Relaxed structures from a DFT study of one Ga atom on free-standing monolayer 1H-WS2 with two S vacancies, one in each face and as close as they can be

They can include metastable forms and reference structures, such as a clean host or a free molecule. Learned potentials proposed many of the starting structures, and made any amorphous part.

A slab (GaS52W27, net moment 1 μB), relaxed in r2SCAN+rVV10:
80
Lattice="14.2655 8.2362 0 -14.2655 8.2362 0 0 0 17" pbc="T T F"
S 1.523 2.636 6.382
S -4.748 2.741 6.369
S -1.559 2.688 6.359
S 4.73 2.731 6.382
S -6.349 5.496 6.373
S -3.172 5.481 6.369
S -0.004 5.474 6.371
S 3.158 5.454 6.378
S 6.345 5.487 6.379
S 9.544 5.511 6.381
S -11.226 8.239 6.383
S -7.966 8.244 6.378
S -4.765 8.245 6.376
S -1.59 8.237 6.371
S 1.586 8.227 6.372
S 4.76 8.225 6.376
S 7.958 8.239 6.374
S 11.206 8.254 6.375
S -6.343 10.988 6.379
S -3.154 11.006 6.373
S -0.001 10.988 6.368
S 3.162 10.985 6.368
S 6.339 10.978 6.372
S 4.736 13.734 6.372
S -1.518 13.808 6.372
S 1.547 13.776 6.358
W 1.371 0.804 7.941
W -1.417 0.906 7.917
W -3.161 3.644 7.928
W -0.017 3.628 7.933
W 3.137 3.616 7.94
W -6.34 3.66 7.932
W 6.331 3.655 7.941
W -7.944 6.409 7.935
W -4.757 6.406 7.933
W -1.589 6.399 7.931
W 1.579 6.39 7.934
W 4.749 6.39 7.937
W 7.945 6.41 7.937
W -9.569 9.146 7.941
W 6.354 9.146 7.934
W -6.359 9.154 7.937
W -3.169 9.165 7.933
W 0 9.151 7.931
W 3.17 9.15 7.932
W 9.556 9.157 7.93
W -4.742 11.911 7.936
W -1.559 11.93 7.929
W 1.574 11.912 7.927
W 4.746 11.898 7.932
W 3.129 14.645 7.933
W -3.109 14.675 7.932
W 0.066 14.783 7.914
S 1.516 2.644 9.496
S -4.747 2.743 9.49
S -1.561 2.685 9.498
S 4.732 2.733 9.499
S -6.347 5.494 9.493
S -3.17 5.479 9.493
S -0.007 5.475 9.494
S 3.155 5.46 9.497
S 6.346 5.49 9.497
S 9.548 5.512 9.491
S -11.225 8.231 9.494
S -7.962 8.24 9.497
S -4.761 8.243 9.493
S -1.588 8.236 9.492
S 1.584 8.23 9.493
S 4.759 8.229 9.493
S 7.96 8.242 9.494
S 11.221 8.267 9.48
S -6.339 10.987 9.497
S -3.149 11.007 9.493
S 0.001 10.989 9.488
S 3.159 10.988 9.492
S 6.339 10.98 9.493
S 4.734 13.731 9.494
S -1.498 13.814 9.48
S 1.54 13.776 9.496
Ga 0.014 0.011 10.642

A slab (GaS52W27, net moment 1 μB), relaxed in r2SCAN+rVV10:
80
Lattice="14.2655 8.2362 0 -14.2655 8.2362 0 0 0 17" pbc="T T F"
S -1.543 2.691 6.367
S 1.538 2.687 6.369
S -4.739 2.758 6.376
S 4.735 2.757 6.377
S -9.541 5.527 6.376
S -6.351 5.514 6.376
S -3.168 5.492 6.371
S -0.001 5.502 6.367
S 3.165 5.49 6.372
S 6.348 5.513 6.376
S 9.54 5.528 6.377
S -11.231 8.27 6.382
S -7.97 8.264 6.377
S -4.768 8.258 6.374
S -1.591 8.254 6.368
S 1.589 8.253 6.368
S 4.765 8.257 6.374
S 7.967 8.264 6.377
S 11.226 8.271 6.381
S -6.344 11.006 6.375
S -3.162 11.016 6.368
S -0.001 11.006 6.362
S 3.16 11.015 6.367
S 6.342 11.005 6.374
S -1.535 13.807 6.361
S 1.536 13.805 6.36
W -1.375 0.905 7.93
W 1.368 0.897 7.932
W -6.336 3.68 7.936
W -3.151 3.657 7.934
W -0.002 3.661 7.933
W 3.146 3.655 7.935
W 6.333 3.68 7.937
W -11.154 6.442 7.932
W -7.949 6.432 7.936
W -4.757 6.422 7.934
W -1.586 6.419 7.93
W 1.583 6.418 7.931
W 4.754 6.421 7.934
W 7.947 6.432 7.936
W 11.154 6.445 7.931
W -9.571 9.173 7.937
W -6.362 9.173 7.935
W -3.173 9.18 7.93
W -0.001 9.171 7.927
W 3.171 9.178 7.93
W 6.359 9.172 7.935
W 9.568 9.174 7.936
W -4.746 11.927 7.932
W -1.568 11.939 7.923
W 1.567 11.937 7.923
W 4.744 11.926 7.932
W 0.004 14.787 7.907
S -1.538 2.7 9.5
S 1.533 2.697 9.5
S -4.739 2.76 9.494
S 4.736 2.76 9.495
S -9.544 5.525 9.491
S -6.35 5.515 9.495
S -3.166 5.496 9.494
S -0.002 5.505 9.494
S 3.163 5.494 9.494
S 6.347 5.515 9.495
S 9.543 5.526 9.49
S -11.239 8.271 9.484
S -7.967 8.263 9.495
S -4.764 8.26 9.491
S -1.588 8.256 9.49
S 1.586 8.256 9.49
S 4.762 8.258 9.491
S 7.965 8.263 9.495
S 11.236 8.274 9.483
S -6.341 11.006 9.494
S -3.155 11.018 9.49
S -0.001 11.007 9.484
S 3.154 11.017 9.49
S 6.338 11.006 9.494
S -1.516 13.809 9.484
S 1.517 13.806 9.486
Ga -0.001 0.051 10.64

A slab (GaS52W27, net moment 1 μB), relaxed in r2SCAN+rVV10:
80
Lattice="14.2655 8.2362 0 -14.2655 8.2362 0 0 0 17" pbc="T T F"
S -3.164 5.766 6.848
S -1.602 3.02 6.884
S 3.147 5.419 6.938
S 6.296 5.413 6.93
S -6.295 5.475 6.942
S 0.016 5.554 6.942
S 7.781 8.102 6.859
S -11.099 8.155 6.902
S -7.916 8.215 6.935
S 1.608 8.234 6.931
S 4.73 8.178 6.936
S 11.011 8.166 6.91
S -4.761 8.326 6.934
S -1.546 8.341 6.925
S -9.546 10.922 6.94
S 3.239 10.944 6.929
S 6.409 10.944 6.943
S -6.348 10.989 6.932
S -3.137 11.025 6.935
S 0.063 10.996 6.937
S -4.735 13.708 6.947
S -1.473 13.738 6.936
S 1.684 13.68 6.885
S 4.821 13.683 6.94
S 1.514 2.595 6.966
S -4.611 2.679 7.011
W -2.726 1.672 8.5
W -6.273 3.635 8.5
W 3.131 3.578 8.501
W 0.02 3.724 8.5
W -3.115 4.119 8.5
W 4.728 6.34 8.5
W 7.867 6.333 8.501
W -7.88 6.385 8.501
W 1.601 6.409 8.5
W -4.752 6.511 8.5
W -1.571 6.545 8.5
Ga 13.47 8.442 8.502
W -12.618 8.935 8.501
W 9.253 8.891 8.5
W -9.518 9.093 8.501
W 3.187 9.124 8.5
W 6.316 9.087 8.5
W -6.352 9.179 8.5
W -3.148 9.216 8.5
W 0.048 9.187 8.5
W -7.957 11.845 8.501
W 4.819 11.85 8.501
W -4.748 11.895 8.501
W -1.523 11.907 8.501
W 1.676 11.868 8.501
W 0.215 14.522 8.501
W -3.095 14.577 8.501
W 3.22 14.589 8.501
S 1.513 2.595 10.035
S -4.61 2.678 9.989
S -1.602 3.021 10.116
S 3.147 5.419 10.063
S 6.296 5.413 10.071
S -6.295 5.475 10.059
S 0.016 5.553 10.059
S 7.78 8.102 10.142
S -11.098 8.155 10.099
S -7.916 8.215 10.066
S 1.608 8.234 10.07
S 4.73 8.178 10.065
S 11.009 8.166 10.091
S -4.761 8.325 10.067
S -1.546 8.341 10.075
S -9.545 10.923 10.062
S 3.239 10.943 10.072
S 6.409 10.944 10.058
S -6.348 10.988 10.069
S -3.137 11.024 10.066
S 0.063 10.996 10.065
S -4.735 13.708 10.054
S -1.473 13.738 10.066
S 1.684 13.68 10.117
S 4.821 13.682 10.062
S -3.164 5.766 10.152
